Relaxed structures from a DFT study of these cases:
- MoOCl4 adsorbed on a full inhibitor layer of butylphosphonic acid (bound by BuPO3H2 → PC4H10O3* + ½ H2; 5.6 per nm²) on bare TiN(100)
- the reaction MoOCl4 → MoOCl3* + Cl* at a full inhibitor layer of butylphosphonic acid (bound by BuPO3H2 → PC4H10O3* + ½ H2; 5.6 per nm²) on bare TiN(100)
- the reaction [C4H9O3P]H* + MoOCl4 → [C4H9O3P]MoOCl3* + HCl at a full inhibitor layer of butylphosphonic acid (bound by BuPO3H2 → PC4H10O3* + ½ H2; 5.6 per nm²) on bare TiN(100)
- MoOCl4 adsorbed on a full inhibitor layer of butylphosphonic acid (bound by BuPO3H2 → PC4H10O3* + ½ H2; 5.6 per nm²), less one molecule per cell, on bare TiN(100)
- the reaction MoOCl4 → MoOCl3* + Cl* at a full inhibitor layer of butylphosphonic acid (bound by BuPO3H2 → PC4H10O3* + ½ H2; 5.6 per nm²), less one molecule per cell, on bare TiN(100)
- the reaction [C4H9O3P]H* + MoOCl4 → [C4H9O3P]MoOCl3* + HCl at a full inhibitor layer of butylphosphonic acid (bound by BuPO3H2 → PC4H10O3* + ½ H2; 5.6 per nm²), less one molecule per cell, on bare TiN(100)

They can include metastable forms and reference structures, such as a clean host or a free molecule. Learned potentials proposed many of the starting structures, and made any amorphous part.

A slab (C40Cl4H100MoN80O31P10Ti80, net moment 0.7 μB), relaxed in r2SCAN+rVV10 with the first 80 atoms held:
346
Lattice="13.3585 0 0 0 13.3585 0 0 0 32.5" pbc="T T F"
N 0 0 6
N 6.679 0 6
Ti 4.676 0.668 6
Ti 11.355 0.668 6
N 2.672 1.336 6
N 9.351 1.336 6
Ti 0.668 2.004 6
Ti 7.347 2.004 6
N 5.343 2.672 6
N 12.023 2.672 6
Ti 3.34 3.34 6
Ti 10.019 3.34 6
N 1.336 4.008 6
N 8.015 4.008 6
Ti 6.011 4.676 6
Ti 12.691 4.676 6
N 4.008 5.343 6
N 10.687 5.343 6
Ti 2.004 6.011 6
Ti 8.683 6.011 6
N 0 6.679 6
N 6.679 6.679 6
Ti 4.676 7.347 6
Ti 11.355 7.347 6
N 2.672 8.015 6
N 9.351 8.015 6
Ti 0.668 8.683 6
Ti 7.347 8.683 6
N 5.343 9.351 6
N 12.023 9.351 6
Ti 3.34 10.019 6
Ti 10.019 10.019 6
N 1.336 10.687 6
N 8.015 10.687 6
Ti 6.011 11.355 6
Ti 12.691 11.355 6
N 4.008 12.023 6
N 10.687 12.023 6
Ti 2.004 12.691 6
Ti 8.683 12.691 6
Ti 0 0 8.112
Ti 6.679 0 8.112
N 4.676 0.668 8.112
N 11.355 0.668 8.112
Ti 2.672 1.336 8.112
Ti 9.351 1.336 8.112
N 0.668 2.004 8.112
N 7.347 2.004 8.112
Ti 5.343 2.672 8.112
Ti 12.023 2.672 8.112
N 3.34 3.34 8.112
N 10.019 3.34 8.112
Ti 1.336 4.008 8.112
Ti 8.015 4.008 8.112
N 6.011 4.676 8.112
N 12.691 4.676 8.112
Ti 4.008 5.343 8.112
Ti 10.687 5.343 8.112
N 2.004 6.011 8.112
N 8.683 6.011 8.112
Ti 0 6.679 8.112
Ti 6.679 6.679 8.112
N 4.676 7.347 8.112
N 11.355 7.347 8.112
Ti 2.672 8.015 8.112
Ti 9.351 8.015 8.112
N 0.668 8.683 8.112
N 7.347 8.683 8.112
Ti 5.343 9.351 8.112
Ti 12.023 9.351 8.112
N 3.34 10.019 8.112
N 10.019 10.019 8.112
Ti 1.336 10.687 8.112
Ti 8.015 10.687 8.112
N 6.011 11.355 8.112
N 12.691 11.355 8.112
Ti 4.008 12.023 8.112
Ti 10.687 12.023 8.112
N 2.004 12.691 8.112
N 8.683 12.691 8.112
Ti 4.675 0.671 10.226
Ti 11.356 0.665 10.221
Ti 0.667 2.007 10.226
Ti 7.349 2.001 10.22
Ti 3.341 3.337 10.22
Ti 10.018 3.343 10.227
Ti 6.011 4.679 10.226
Ti 12.692 4.673 10.22
Ti 2.003 6.015 10.226
Ti 8.685 6.009 10.221
Ti 4.677 7.344 10.22
Ti 11.354 7.351 10.227
Ti 0.669 8.68 10.221
Ti 7.348 8.686 10.226
Ti 3.338 10.023 10.225
Ti 10.021 10.016 10.221
Ti 6.014 11.353 10.219
Ti 12.69 11.358 10.226
Ti 2.005 12.688 10.22
Ti 8.683 12.694 10.226
N 0.002 0.001 10.257
N 6.679 0 10.257
N 2.671 1.335 10.257
N 9.353 1.338 10.258
N 5.346 2.673 10.257
N 12.022 2.671 10.257
N 1.338 4.009 10.256
N 8.014 4.007 10.257
N 4.007 5.343 10.257
N 10.689 5.345 10.258
N -0.001 6.679 10.258
N 6.682 6.681 10.258
N 2.674 8.017 10.257
N 9.351 8.014 10.257
N 5.343 9.351 10.255
N 12.025 9.352 10.258
N 1.335 10.686 10.257
N 8.018 10.689 10.257
N 4.01 12.024 10.257
N 10.686 12.022 10.258
N 4.668 0.686 12.299
N 11.361 0.65 12.28
N 0.66 2.021 12.299
N 7.354 1.986 12.279
N 3.346 3.321 12.278
N 10.011 3.357 12.3
N 6.004 4.693 12.3
N 12.698 4.658 12.28
N 1.997 6.029 12.299
N 8.69 5.994 12.28
N 4.683 7.33 12.279
N 11.348 7.365 12.3
N 0.675 8.666 12.28
N 7.341 8.701 12.298
N 3.332 10.037 12.297
N 10.026 10.002 12.281
N 6.019 11.339 12.277
N 12.683 11.372 12.299
N 2.011 12.673 12.279
N 8.676 12.708 12.3
Ti 6.685 0 12.387
Ti 13.357 0.002 12.367
Ti 2.677 1.336 12.386
Ti 9.35 1.339 12.369
Ti 5.343 2.674 12.368
Ti 12.028 2.672 12.387
Ti 1.334 4.009 12.366
Ti 8.021 4.009 12.388
Ti 4.013 5.343 12.386
Ti 10.687 5.346 12.37
Ti 0.006 6.68 12.389
Ti 6.679 6.682 12.369
Ti 2.672 8.018 12.369
Ti 9.357 8.016 12.388
Ti 5.351 9.354 12.381
Ti 12.022 9.353 12.37
Ti 1.341 10.687 12.389
Ti 8.015 10.69 12.369
Ti 4.007 12.026 12.369
Ti 10.692 12.023 12.389
O 2.485 1.202 14.342
O 11.837 2.542 14.344
O 7.833 3.875 14.344
O 3.824 5.2 14.34
O 13.176 6.549 14.345
O 9.169 7.884 14.344
O 5.164 9.239 14.331
O 1.15 10.557 14.344
O 10.501 11.891 14.346
O 6.497 13.227 14.343
O 0.2 0.092 14.423
O 9.552 1.435 14.431
O 5.548 2.767 14.426
O 1.533 4.099 14.421
O 10.892 5.441 14.431
O 6.883 6.778 14.428
O 2.881 8.116 14.423
O 12.225 9.448 14.429
O 8.216 10.786 14.43
O 4.211 12.121 14.427
P 1.302 0.82 15.225
P 10.655 2.162 15.23
P 6.649 3.495 15.228
P 2.641 4.817 15.224
P 11.995 6.169 15.232
P 7.986 7.503 15.23
P 3.986 8.847 15.218
P 13.326 10.176 15.231
P 9.319 11.51 15.232
P 5.314 12.847 15.228
H 8.908 0.251 15.281
H 4.906 1.588 15.272
H 0.886 2.918 15.269
H 10.249 4.261 15.282
H 6.24 5.594 15.274
H 2.24 6.918 15.277
H 11.583 8.267 15.28
H 7.575 9.602 15.278
H 3.565 10.941 15.281
H 12.911 12.274 15.273
O 4.753 0.799 15.871
O 0.735 2.128 15.867
O 10.098 3.471 15.88
O 6.086 4.804 15.871
O 2.087 6.128 15.872
O 11.435 7.478 15.879
O 7.428 8.812 15.877
O 3.42 10.148 15.875
O 12.763 11.486 15.874
O 8.761 12.82 15.881
H 4.665 6.852 16.248
H 11.312 0.169 16.311
H 7.305 1.505 16.316
H 3.297 2.815 16.285
H 12.654 4.178 16.317
H 8.651 5.511 16.302
H 0.624 8.188 16.319
H 9.976 9.518 16.313
H 5.968 10.858 16.323
H 1.964 12.19 16.307
C 11.181 1.203 16.642
C 7.171 2.539 16.643
C 3.159 3.844 16.628
C 12.524 5.212 16.645
C 8.51 6.541 16.64
C 4.524 7.875 16.606
C 0.493 9.223 16.645
C 9.84 10.55 16.645
C 5.836 11.894 16.645
C 1.827 13.222 16.638
H 2.82 0.258 16.867
H 12.176 1.593 16.87
H 8.165 2.932 16.872
H 4.151 4.236 16.865
H 0.161 5.602 16.867
H 9.502 6.936 16.875
H 5.511 8.268 16.855
H 1.489 9.614 16.87
H 10.834 10.941 16.878
H 6.83 12.286 16.873
H 2.606 7.617 17.583
H 9.299 0.908 17.682
H 5.292 2.233 17.682
H 1.286 3.492 17.663
H 10.651 4.91 17.698
H 6.625 6.225 17.668
H 11.976 8.924 17.694
H 7.952 10.253 17.675
H 3.956 11.591 17.684
H 13.305 12.918 17.676
C 3.626 7.899 17.842
C 10.304 1.273 17.896
C 6.291 2.615 17.894
C 2.274 3.899 17.877
C 11.654 5.287 17.903
C 7.627 6.591 17.891
C 12.979 9.299 17.902
C 8.957 10.614 17.896
C 4.954 11.979 17.894
C 0.949 13.287 17.892
H 0.849 0.97 18.214
H 10.208 2.316 18.216
H 6.178 3.66 18.2
H 2.135 4.941 18.175
H 11.548 6.332 18.212
H 7.523 7.628 18.227
H 12.874 10.344 18.211
H 8.86 11.655 18.221
H 4.837 13.028 18.186
H 3.585 8.914 18.251
H 4.356 5.966 18.425
H 8.416 4.736 18.632
H 7.08 0.786 18.698
H 3.118 2.097 18.686
H 12.441 3.452 18.695
H 0.403 7.462 18.686
H 9.721 8.758 18.663
H 5.733 10.16 18.738
H 1.732 11.438 18.658
H 11.072 12.78 18.67
C 4.148 6.936 18.899
C 10.908 0.447 19.027
C 6.901 1.814 19.04
C 2.902 3.119 19.028
C 12.273 4.481 19.04
C 8.229 5.75 19.013
C 0.236 8.489 19.038
C 9.551 9.78 19.027
C 1.558 12.46 19.02
C 5.56 11.198 19.055
H 11.9 0.841 19.27
H 7.887 2.227 19.28
H 3.871 3.565 19.277
H 13.264 4.886 19.27
H 9.211 6.156 19.276
H 5.106 7.297 19.287
H 1.227 8.89 19.274
H 10.54 10.174 19.282
H 6.549 11.61 19.285
H 2.546 12.862 19.265
H 2.206 6.381 19.708
H 6.376 5.242 20.034
C 3.177 6.75 20.045
H 5.06 1.345 20.09
H 1.068 2.598 20.068
H 10.444 4.025 20.119
H 11.765 8.021 20.112
H 7.698 9.304 20.065
H 3.723 10.738 20.122
H 13.076 11.985 20.069
H 9.064 13.345 20.078
C 10.047 0.42 20.281
C 6.036 1.795 20.292
C 2.033 3.069 20.277
C 11.427 4.468 20.304
C 7.352 5.682 20.254
C 12.748 8.464 20.301
C 8.678 9.74 20.273
C 4.691 11.213 20.303
C 0.701 12.416 20.276
H 2.992 7.702 20.549
H 4.502 12.235 20.64
H 0.546 0.059 20.684
H 9.889 1.427 20.673
H 5.863 2.803 20.674
H 1.84 4.068 20.673
H 11.269 5.48 20.683
H 7.169 6.673 20.674
H 12.589 9.473 20.689
H 8.512 10.744 20.672
H 3.565 6.031 20.767
H 7.816 5.078 21.037
H 6.509 1.217 21.088
H 2.52 2.499 21.07
H 11.913 3.896 21.095
H 13.238 7.889 21.089
H 9.143 9.146 21.061
H 5.159 10.67 21.123
H 1.174 11.809 21.051
H 10.517 13.187 21.069
Cl 5.451 8.201 22.407
Cl 2.428 9.266 22.628
Cl 1.47 6.225 23.013
Cl 4.519 5.212 23.078
Mo 3.507 7.308 23.366
O 3.632 7.555 24.99

A slab (C36Cl4H90MoN80O28P9Ti80), relaxed in r2SCAN+rVV10 with the first 80 atoms held:
328
Lattice="13.3585 0 0 0 13.3585 0 0 0 30" pbc="T T F"
N 0 0 6
N 6.679 0 6
Ti 4.676 0.668 6
Ti 11.355 0.668 6
N 2.672 1.336 6
N 9.351 1.336 6
Ti 0.668 2.004 6
Ti 7.347 2.004 6
N 5.343 2.672 6
N 12.023 2.672 6
Ti 3.34 3.34 6
Ti 10.019 3.34 6
N 1.336 4.008 6
N 8.015 4.008 6
Ti 6.011 4.676 6
Ti 12.691 4.676 6
N 4.008 5.343 6
N 10.687 5.343 6
Ti 2.004 6.011 6
Ti 8.683 6.011 6
N 0 6.679 6
N 6.679 6.679 6
Ti 4.676 7.347 6
Ti 11.355 7.347 6
N 2.672 8.015 6
N 9.351 8.015 6
Ti 0.668 8.683 6
Ti 7.347 8.683 6
N 5.343 9.351 6
N 12.023 9.351 6
Ti 3.34 10.019 6
Ti 10.019 10.019 6
N 1.336 10.687 6
N 8.015 10.687 6
Ti 6.011 11.355 6
Ti 12.691 11.355 6
N 4.008 12.023 6
N 10.687 12.023 6
Ti 2.004 12.691 6
Ti 8.683 12.691 6
Ti 0 0 8.112
Ti 6.679 0 8.112
N 4.676 0.668 8.112
N 11.355 0.668 8.112
Ti 2.672 1.336 8.112
Ti 9.351 1.336 8.112
N 0.668 2.004 8.112
N 7.347 2.004 8.112
Ti 5.343 2.672 8.112
Ti 12.023 2.672 8.112
N 3.34 3.34 8.112
N 10.019 3.34 8.112
Ti 1.336 4.008 8.112
Ti 8.015 4.008 8.112
N 6.011 4.676 8.112
N 12.691 4.676 8.112
Ti 4.008 5.343 8.112
Ti 10.687 5.343 8.112
N 2.004 6.011 8.112
N 8.683 6.011 8.112
Ti 0 6.679 8.112
Ti 6.679 6.679 8.112
N 4.676 7.347 8.112
N 11.355 7.347 8.112
Ti 2.672 8.015 8.112
Ti 9.351 8.015 8.112
N 0.668 8.683 8.112
N 7.347 8.683 8.112
Ti 5.343 9.351 8.112
Ti 12.023 9.351 8.112
N 3.34 10.019 8.112
N 10.019 10.019 8.112
Ti 1.336 10.687 8.112
Ti 8.015 10.687 8.112
N 6.011 11.355 8.112
N 12.691 11.355 8.112
Ti 4.008 12.023 8.112
Ti 10.687 12.023 8.112
N 2.004 12.691 8.112
N 8.683 12.691 8.112
Ti 4.677 0.672 10.232
Ti 11.354 0.662 10.224
Ti 0.665 2.009 10.228
Ti 7.353 2.005 10.223
Ti 3.337 3.334 10.222
Ti 10.019 3.342 10.222
Ti 6 4.657 10.222
Ti 12.684 4.675 10.224
N 10.689 5.346 10.249
Ti 1.994 6.016 10.234
Ti 8.694 5.985 10.211
N 6.679 6.68 10.234
Ti 11.376 7.349 10.22
Ti 4.656 7.35 10.216
N 9.351 8.016 10.236
Ti 0.678 8.683 10.225
Ti 7.335 8.714 10.216
Ti 3.351 10.022 10.235
Ti 10.025 10.04 10.216
Ti 6.017 11.349 10.225
Ti 12.692 11.36 10.227
Ti 2.008 12.687 10.224
Ti 8.679 12.685 10.229
N 0.003 0.002 10.259
N 6.68 -0.001 10.261
N 2.67 1.334 10.26
N 9.352 1.334 10.261
N 5.344 2.667 10.257
N 12.021 2.67 10.26
N 1.334 4.01 10.257
N 8.012 4.004 10.252
N 4.001 5.342 10.25
N 0.002 6.68 10.263
N 2.671 8.018 10.263
N 5.341 9.35 10.257
N 12.027 9.354 10.254
N 1.34 10.686 10.26
N 8.019 10.69 10.266
N 4.013 12.024 10.264
N 10.687 12.028 10.261
Ti 6.682 6.677 12.211
Ti 9.345 8.014 12.212
N 4.668 0.685 12.308
N 11.362 0.652 12.285
N 0.655 2.023 12.301
N 7.354 1.987 12.284
N 3.342 3.324 12.287
N 10.007 3.359 12.29
N 6.001 4.699 12.3
N 12.69 4.664 12.287
Ti 4 5.34 12.345
N 1.992 6.032 12.319
N 8.673 6.026 12.33
N 4.69 7.322 12.283
N 11.331 7.372 12.292
N 0.676 8.667 12.287
N 7.36 8.669 12.341
N 3.345 10.032 12.319
N 10.027 9.994 12.282
N 6.027 11.328 12.282
N 12.686 11.373 12.299
N 2.016 12.672 12.284
N 8.678 12.706 12.304
Ti 6.692 0 12.392
Ti 13.354 0.001 12.369
Ti 2.68 1.339 12.389
Ti 9.349 1.345 12.377
Ti 5.348 2.679 12.371
Ti 12.025 2.677 12.397
Ti 1.325 4.016 12.362
Ti 8.018 4.023 12.386
Ti 10.665 5.351 12.36
Ti 13.35 6.687 12.406
Ti 2.683 8.016 12.383
Ti 5.369 9.337 12.398
Ti 12.027 9.361 12.356
Ti 1.352 10.687 12.386
Ti 8.014 10.666 12.436
Ti 4.01 12.019 12.381
Ti 10.687 12.02 12.41
O 2.473 1.213 14.347
O 11.825 2.559 14.349
O 7.854 3.91 14.336
O 1.179 10.557 14.348
O 6.511 13.221 14.339
O 0.192 0.088 14.427
O 9.549 1.448 14.42
O 5.557 2.805 14.427
O 1.495 4.124 14.423
O 3.804 5.199 14.384
O 10.798 5.44 14.389
O 13.055 6.627 14.362
O 5.251 9.151 14.367
O 12.238 9.481 14.412
O 8.243 10.732 14.411
O 10.51 11.875 14.356
O 4.234 12.097 14.44
O 2.934 8.092 14.453
H 5.158 5.135 15.146
H 8.895 0.23 15.239
P 1.29 0.823 15.224
P 10.636 2.186 15.234
P 6.637 3.605 15.199
P 2.576 4.842 15.241
P 11.813 6.281 15.186
H 11.477 8.399 15.175
P 13.353 10.172 15.224
P 9.305 11.481 15.227
P 5.333 12.842 15.232
H 4.946 1.594 15.261
H 0.816 2.911 15.273
H 10.13 4.272 15.276
H 2.261 6.96 15.282
P 4.057 8.802 15.25
H 3.625 10.902 15.296
H 12.909 12.259 15.304
O 11.082 7.592 15.634
O 6.007 4.969 15.654
O 4.761 0.802 15.846
O 8.744 12.809 15.842
O 0.712 2.124 15.875
O 10.069 3.485 15.883
O 2.035 6.166 15.863
O 3.493 10.11 15.896
O 12.802 11.467 15.906
H 0.614 8.137 16.234
H 7.427 1.731 16.323
H 3.212 2.839 16.306
H 4.762 6.814 16.295
H 1.965 12.2 16.315
H 11.24 0.198 16.387
H 12.528 4.394 16.361
H 6.056 10.884 16.358
H 9.668 9.479 16.461
C 3.08 3.869 16.648
C 4.606 7.836 16.642
C 0.507 9.161 16.601
C 1.818 13.233 16.641
C 11.145 1.25 16.669
C 7.143 2.733 16.664
C 12.352 5.434 16.659
C 9.808 10.544 16.664
H 10.881 10.729 16.737
C 5.866 11.917 16.666
H 1.513 9.522 16.834
H 2.807 0.275 16.875
H 12.152 1.621 16.875
H 4.073 4.242 16.914
H 13.34 5.861 16.856
H 5.605 8.215 16.881
H 6.839 12.355 16.899
H 8.063 3.229 16.982
H 5.205 2.257 17.534
H 1.171 3.578 17.634
H 2.684 7.669 17.642
H 11.994 8.829 17.653
H 4.001 11.523 17.705
H 13.277 12.948 17.659
H 9.286 0.992 17.754
C 6.17 2.658 17.841
H 10.5 5.103 17.761
C 10.274 1.428 17.916
C 2.171 3.939 17.878
C 11.502 5.499 17.93
C 3.73 7.851 17.898
C 12.994 9.22 17.858
C 4.962 12 17.902
C 0.925 13.302 17.884
H 8.122 10.558 18.024
C 9.147 10.931 17.994
H 10.121 2.494 18.107
H 9.098 12.02 18.086
H 4.758 13.053 18.125
H 0.832 0.985 18.207
H 6.008 3.666 18.233
H 2.066 4.981 18.192
H 11.373 6.542 18.238
H 12.87 10.264 18.16
H 4.157 5.809 18.408
Cl 7.751 7.858 18.396
H 3.779 8.841 18.364
H 6.892 0.762 18.545
H 2.927 2.091 18.669
H 12.3 3.664 18.699
H 0.41 7.397 18.691
H 1.669 11.442 18.661
C 6.75 1.776 18.942
C 4.186 6.79 18.895
H 5.875 10.311 18.899
C 2.744 3.114 19.024
C 12.213 4.709 19.028
C 0.266 8.439 19.004
H 10.032 9.283 19.047
C 1.51 12.468 19.017
H 11.061 13.08 18.968
C 10.917 0.794 19.143
H 13.242 5.078 19.106
H 5.235 6.974 19.134
C 5.607 11.352 19.123
H 7.743 2.149 19.201
Cl 8.196 4.855 19.231
H 1.27 8.834 19.198
C 9.924 10.363 19.175
H 10.938 10.779 19.163
H 11.921 1.215 19.277
H 3.725 3.514 19.301
H 6.551 11.862 19.345
H 2.503 12.853 19.268
H 4.885 1.373 19.983
H 0.863 2.656 20.009
H 2.315 6.522 19.967
H 11.799 8.081 20.134
H 13.009 12.031 20.05
C 5.894 1.735 20.197
C 1.842 3.079 20.249
C 3.361 6.769 20.171
H 3.79 10.816 20.184
H 9.104 0.575 20.312
C 12.802 8.485 20.284
C 4.705 11.394 20.348
C 0.637 12.451 20.263
C 10.099 1.013 20.407
H 10.554 4.356 20.385
C 11.563 4.766 20.4
Mo 7.823 6.791 20.497
H 8.258 10.224 20.547
C 9.26 10.655 20.51
H 9.969 2.079 20.609
H 5.812 2.731 20.639
H 1.677 4.084 20.645
H 12.692 9.512 20.64
H 4.414 12.419 20.588
H 0.487 0.102 20.653
H 3.385 7.743 20.665
H 9.171 11.73 20.68
H 11.489 5.794 20.759
H 3.755 6.037 20.879
H 6.33 1.075 20.95
H 2.284 2.478 21.045
H 12.15 4.201 21.127
O 9.299 7.193 21.129
H 13.279 7.908 21.078
H 1.092 11.852 21.054
H 5.208 10.975 21.219
H 10.58 0.561 21.276
Cl 6.363 8.436 21.254
H 9.831 10.229 21.337
Cl 6.788 5.375 22.017
